Relaxed structures: P63/mmc Ta4AlC3(0001) on Cmcm YGe3(010)

9 cells of Ta4AlC3(0001) on 5 of YGe3(010), with [1-100] along [101]; the film is strained by +3.7% and −1.1% in the plane and −1.0% along its normal. The learned potential PET-MAD placed the film on the substrate, for up to three pairs of terminations. DFT then relaxed up to 6 Å on each side of the interface, with the rest of the substrate held and the rest of the film rigid, and the same atoms of each slab alone.

The interface (9 Al, 27 C, 60 Ge, 36 Ta and 20 Y atoms), relaxed in r2SCAN+rVV10:
152
Lattice="3.8862 3.9983 0 -11.6587 7.9966 0 0 0 44.8" pbc="T T F"
Ge 0.972 1.987 7.103
Ge -4.83 4.003 7.123
Ge -0.944 4.003 7.123
Ge 2.942 4.003 7.123
Ge -6.801 5.985 7.103
Ge -2.914 5.985 7.103
Ge 0.972 5.985 7.103
Ge -8.717 8.002 7.123
Ge -4.83 8.002 7.123
Ge -6.801 9.984 7.103
Y -0.973 1.996 9.57
Y -4.859 5.995 9.57
Y -0.973 5.995 9.57
Y -8.745 9.993 9.57
Y -4.859 9.993 9.57
Ge -2.915 3.995 10.444
Ge 0.971 3.995 10.444
Ge -10.688 7.993 10.444
Ge -6.801 7.993 10.444
Ge -2.915 7.993 10.444
Ge -4.858 3.998 12.055
Ge -0.972 3.998 12.055
Ge 2.915 3.998 12.055
Ge -8.744 7.997 12.055
Ge -4.858 7.997 12.055
Y -2.915 1.999 13.018
Y 0.972 1.999 13.018
Y -6.801 5.997 13.018
Y -2.915 5.997 13.018
Y -6.801 9.996 13.018
Ge -0.972 1.999 15.306
Ge -2.915 3.998 15.261
Ge 0.972 3.998 15.261
Ge -8.744 5.997 15.306
Ge -4.858 5.998 15.306
Ge -0.972 5.998 15.306
Ge -10.687 7.997 15.261
Ge -6.801 7.997 15.261
Ge -2.915 7.997 15.261
Ge -8.744 9.996 15.306
Ge -2.915 3.998 17.729
Ge 0.972 3.998 17.729
Ge -10.687 7.997 17.729
Ge -6.801 7.997 17.729
Ge -2.915 7.997 17.729
Ge -0.972 1.999 17.775
Ge -8.744 5.997 17.775
Ge -4.858 5.997 17.775
Ge -0.972 5.997 17.775
Ge -8.744 9.996 17.775
Y -4.858 3.998 20.017
Y -0.972 3.998 20.017
Y 2.915 3.998 20.017
Y -8.744 7.997 20.017
Y -4.858 7.997 20.017
Ge -2.915 1.999 20.981
Ge 0.972 1.999 20.981
Ge -6.801 5.997 20.981
Ge -2.915 5.998 20.981
Ge -6.801 9.996 20.981
Ge -0.965 1.987 22.568
Ge -8.753 6.004 22.566
Ge -4.852 5.985 22.562
Ge -0.979 6.009 22.561
Ge -8.746 9.994 22.564
Y -2.891 3.983 23.491
Y -10.689 7.993 23.492
Y -2.942 8.009 23.482
Y 0.952 4.008 23.585
Y -6.795 7.983 23.591
Ge -2.924 2.014 25.846
Ge -4.825 3.98 25.802
Ge -2.941 6.039 25.769
Ge -6.848 9.998 25.829
Ge 1.014 2.01 25.861
Ge 2.915 3.928 25.852
Ge -1.03 4.168 25.885
Ge -6.65 5.943 25.877
Ge -4.843 7.971 25.852
Ge -8.749 8.07 25.882
Ta 0.749 4.197 28.02
Ta -4.51 5.598 28.038
Ta -1.407 6.4 28.043
Ta -6.646 7.803 28.016
Ta -8.781 9.998 28.024
Ta -0.164 1.128 28.15
Ta -2.312 3.334 28.135
Ta -3.608 8.68 28.144
Ta -9.648 6.886 28.153
C -5.739 4.217 29.232
C -2.739 5.128 29.231
C -0.562 2.914 29.256
C 2.446 3.765 29.287
C 0.293 5.964 29.265
C -7.896 6.464 29.26
C -4.92 7.337 29.266
C -10.063 8.68 29.259
C -7.063 9.543 29.284
Ta -1.858 1.58 30.529
Ta 1.176 2.452 30.523
Ta -4.026 3.804 30.5
Ta -0.976 4.667 30.519
Ta -6.173 6.023 30.524
Ta -3.134 6.875 30.497
Ta -8.328 8.233 30.524
Ta -5.295 9.113 30.525
Ta -7.467 11.337 30.526
C -4.429 5.566 31.845
C -1.409 6.454 31.844
C -0.113 1.125 31.856
C -2.277 3.351 31.853
C 0.747 4.23 31.852
C -9.611 6.899 31.855
C -6.591 7.783 31.852
C -3.564 8.67 31.853
C -8.753 10.003 31.852
Ta -0.527 2.902 33.162
Ta 2.495 3.79 33.162
Ta -5.709 4.235 33.162
Ta -2.686 5.123 33.162
Ta 0.336 6.012 33.162
Ta -7.868 6.456 33.162
Ta -4.845 7.344 33.162
Ta -10.027 8.677 33.162
Ta -7.004 9.566 33.162
C -1.814 1.571 34.438
C 1.208 2.46 34.438
C -3.973 3.793 34.438
C -0.951 4.681 34.438
C -6.132 6.014 34.438
C -3.11 6.903 34.438
C -8.291 8.235 34.438
C -5.269 9.124 34.438
C -7.428 11.345 34.438
Ta -0.072 1.133 35.614
Ta -2.231 3.354 35.614
Ta 0.792 4.243 35.614
Ta -4.39 5.575 35.614
Ta -1.367 6.464 35.614
Ta -9.571 6.908 35.614
Ta -6.549 7.797 35.614
Ta -3.526 8.685 35.614
Ta -8.708 10.018 35.614
Al -0.485 2.906 37.788
Al 2.538 3.794 37.788
Al -5.666 4.238 37.788
Al -2.644 5.127 37.788
Al 0.379 6.015 37.788
Al -7.825 6.46 37.788
Al -4.803 7.348 37.788
Al -9.984 8.681 37.788
Al -6.962 9.569 37.788

The strained slab of P63/mmc Ta4AlC3(0001) alone (9 Al, 27 C and 36 Ta atoms), relaxed in r2SCAN+rVV10:
72
Lattice="3.8862 3.9983 0 -11.6587 7.9966 0 0 0 23.04" pbc="T T F"
Ta -0.152 1.118 6.669
Ta -2.311 3.339 6.669
Ta 0.712 4.228 6.669
Ta -4.47 5.56 6.669
Ta -1.447 6.449 6.669
Ta -9.652 6.893 6.669
Ta -6.629 7.782 6.669
Ta -3.606 8.67 6.669
Ta -8.788 10.003 6.669
C -0.57 2.892 7.81
C 2.452 3.781 7.81
C -5.752 4.225 7.81
C -2.729 5.113 7.81
C 0.293 6.002 7.81
C -7.911 6.446 7.81
C -4.888 7.335 7.81
C -10.07 8.668 7.81
C -7.047 9.556 7.81
Ta -1.851 1.555 9.101
Ta 1.171 2.444 9.101
Ta -4.011 3.776 9.101
Ta -0.988 4.665 9.101
Ta -6.17 5.997 9.101
Ta -3.147 6.886 9.101
Ta -8.329 8.219 9.102
Ta -5.306 9.108 9.101
Ta -7.465 11.329 9.101
C -0.113 1.117 10.434
C -2.272 3.338 10.434
C 0.75 4.227 10.434
C -4.431 5.559 10.434
C -1.409 6.448 10.434
C -9.613 6.892 10.435
C -6.59 7.781 10.434
C -3.568 8.669 10.434
C -8.749 10.002 10.434
Ta -0.529 2.895 11.739
Ta 2.494 3.784 11.739
Ta -5.71 4.228 11.739
Ta -2.688 5.117 11.739
Ta 0.335 6.005 11.739
Ta -7.869 6.449 11.739
Ta -4.847 7.338 11.739
Ta -10.028 8.671 11.739
Ta -7.006 9.559 11.739
C -1.816 1.565 13.016
C 1.207 2.453 13.016
C -3.975 3.786 13.016
C -0.952 4.675 13.016
C -6.134 6.007 13.016
C -3.111 6.896 13.016
C -8.293 8.229 13.016
C -5.27 9.117 13.016
C -7.429 11.338 13.016
Ta -0.073 1.126 14.191
Ta -2.232 3.347 14.191
Ta 0.791 4.236 14.191
Ta -4.391 5.569 14.191
Ta -1.369 6.457 14.191
Ta -9.573 6.901 14.191
Ta -6.55 7.79 14.191
Ta -3.528 8.678 14.191
Ta -8.709 10.011 14.191
Al -0.486 2.899 16.365
Al 2.537 3.788 16.365
Al -5.668 4.232 16.365
Al -2.645 5.12 16.365
Al 0.378 6.009 16.365
Al -7.827 6.453 16.365
Al -4.804 7.342 16.365
Al -9.986 8.674 16.365
Al -6.963 9.563 16.365

The interface (9 Al, 27 C, 60 Ge, 36 Ta and 20 Y atoms), relaxed in r2SCAN+rVV10:
152
Lattice="3.8862 3.9983 0 -11.6587 7.9966 0 0 0 43.2" pbc="T T F"
Y -4.86 4.001 6.518
Y -0.974 4.001 6.518
Y 2.913 4.001 6.518
Y -8.746 8 6.518
Y -4.86 8 6.518
Ge -2.916 2 7.035
Ge 0.97 2 7.035
Ge -6.802 5.998 7.035
Ge -2.916 5.998 7.035
Ge -6.802 9.997 7.035
Ge -0.97 1.999 8.75
Ge -8.743 5.997 8.75
Ge -4.857 5.998 8.75
Ge -0.97 5.998 8.75
Ge -8.743 9.996 8.75
Y -2.914 3.997 9.736
Y 0.972 3.997 9.736
Y -10.686 7.995 9.736
Y -6.8 7.995 9.736
Y -2.914 7.995 9.736
Ge -2.915 1.999 11.952
Ge 0.972 1.999 11.952
Ge -4.858 3.998 11.998
Ge -0.972 3.998 11.998
Ge 2.915 3.998 11.998
Ge -6.801 5.997 11.952
Ge -2.915 5.997 11.952
Ge -8.744 7.997 11.998
Ge -4.858 7.997 11.998
Ge -6.801 9.996 11.952
Ge -2.915 1.999 14.421
Ge 0.972 1.999 14.421
Ge -6.801 5.997 14.421
Ge -2.915 5.997 14.421
Ge -6.801 9.996 14.421
Ge -4.858 3.998 14.466
Ge -0.972 3.998 14.466
Ge 2.915 3.998 14.466
Ge -8.744 7.997 14.466
Ge -4.858 7.997 14.466
Y -0.972 1.999 16.709
Y -8.744 5.997 16.709
Y -4.858 5.998 16.709
Y -0.972 5.998 16.709
Y -8.744 9.996 16.709
Ge -2.915 3.998 17.672
Ge 0.972 3.998 17.672
Ge -10.687 7.997 17.672
Ge -6.801 7.997 17.672
Ge -2.915 7.997 17.672
Ge -4.858 3.998 19.269
Ge -0.972 3.998 19.269
Ge 2.915 3.998 19.269
Ge -8.744 7.997 19.269
Ge -4.858 7.997 19.269
Y -2.915 1.999 20.233
Y 0.972 1.999 20.233
Y -6.801 5.997 20.233
Y -2.915 5.997 20.233
Y -6.801 9.996 20.233
Ge -6.821 8.012 22.422
Ge -2.924 7.995 22.446
Ge -0.99 1.978 22.501
Ge -2.938 3.999 22.456
Ge 0.976 4.008 22.465
Ge -4.863 5.982 22.451
Ge -0.961 5.97 22.472
Ge -10.723 7.984 22.484
Ge -8.736 10.006 22.477
Ge -4.859 9.984 22.487
Ge -0.938 2.142 24.938
Ge 0.951 3.957 24.912
Ge -2.909 4.191 24.902
Ge -8.57 6.033 24.922
Ge -0.96 5.973 24.903
Ge -4.855 6.16 24.869
Ge -6.805 8.02 24.857
Ge -2.784 7.999 24.888
Ge -10.57 8.057 24.933
Ge -8.748 9.943 24.909
Ta 0.986 1.996 26.948
Ta -1.141 4.176 26.951
Ta -6.399 5.6 26.997
Ta -3.287 6.392 26.988
Ta -8.54 7.816 26.953
Ta -4.217 3.362 27.058
Ta 1.854 5.124 27.099
Ta -5.458 8.653 27.052
Ta -7.634 10.898 27.098
C -0.286 0.682 28.208
C -2.457 2.906 28.193
C 0.558 3.754 28.226
C -4.628 5.126 28.186
C -1.588 5.97 28.21
C -6.795 7.342 28.204
C -3.738 8.202 28.187
C -8.952 9.551 28.227
C -5.893 10.445 28.194
Ta -5.013 6.87 29.444
Ta -2.027 7.802 29.449
Ta -0.71 2.445 29.463
Ta 2.308 3.339 29.469
Ta -2.856 4.651 29.454
Ta 0.138 5.568 29.457
Ta -8.065 6.023 29.458
Ta -10.213 8.231 29.463
Ta -7.177 9.096 29.456
C 1.017 2.001 30.792
C -4.163 3.344 30.789
C -1.142 4.222 30.79
C 1.885 5.119 30.796
C -6.319 5.563 30.786
C -3.296 6.444 30.784
C -8.48 7.779 30.79
C -5.45 8.667 30.788
C -7.61 10.891 30.793
Ta -0.256 0.676 32.099
Ta -2.415 2.897 32.099
Ta 0.607 3.785 32.099
Ta -4.574 5.118 32.099
Ta -1.552 6.007 32.099
Ta -6.733 7.339 32.099
Ta -3.711 8.228 32.099
Ta -8.892 9.561 32.099
Ta -5.87 10.449 32.099
C -0.68 2.455 33.376
C 2.343 3.343 33.376
C -2.839 4.676 33.376
C 0.184 5.565 33.376
C -8.02 6.009 33.376
C -4.998 6.898 33.376
C -1.975 7.786 33.376
C -10.18 8.23 33.376
C -7.157 9.119 33.376
Ta 1.063 2.016 34.551
Ta -4.119 3.349 34.551
Ta -1.096 4.237 34.551
Ta 1.926 5.126 34.551
Ta -6.278 5.57 34.551
Ta -3.255 6.459 34.551
Ta -8.437 7.792 34.551
Ta -5.414 8.68 34.551
Ta -7.573 10.901 34.551
Al -0.214 0.679 36.725
Al -2.373 2.901 36.725
Al 0.65 3.789 36.725
Al -4.532 5.122 36.725
Al -1.509 6.01 36.725
Al -6.691 7.343 36.725
Al -3.668 8.232 36.725
Al -8.85 9.564 36.725
Al -5.827 10.453 36.725
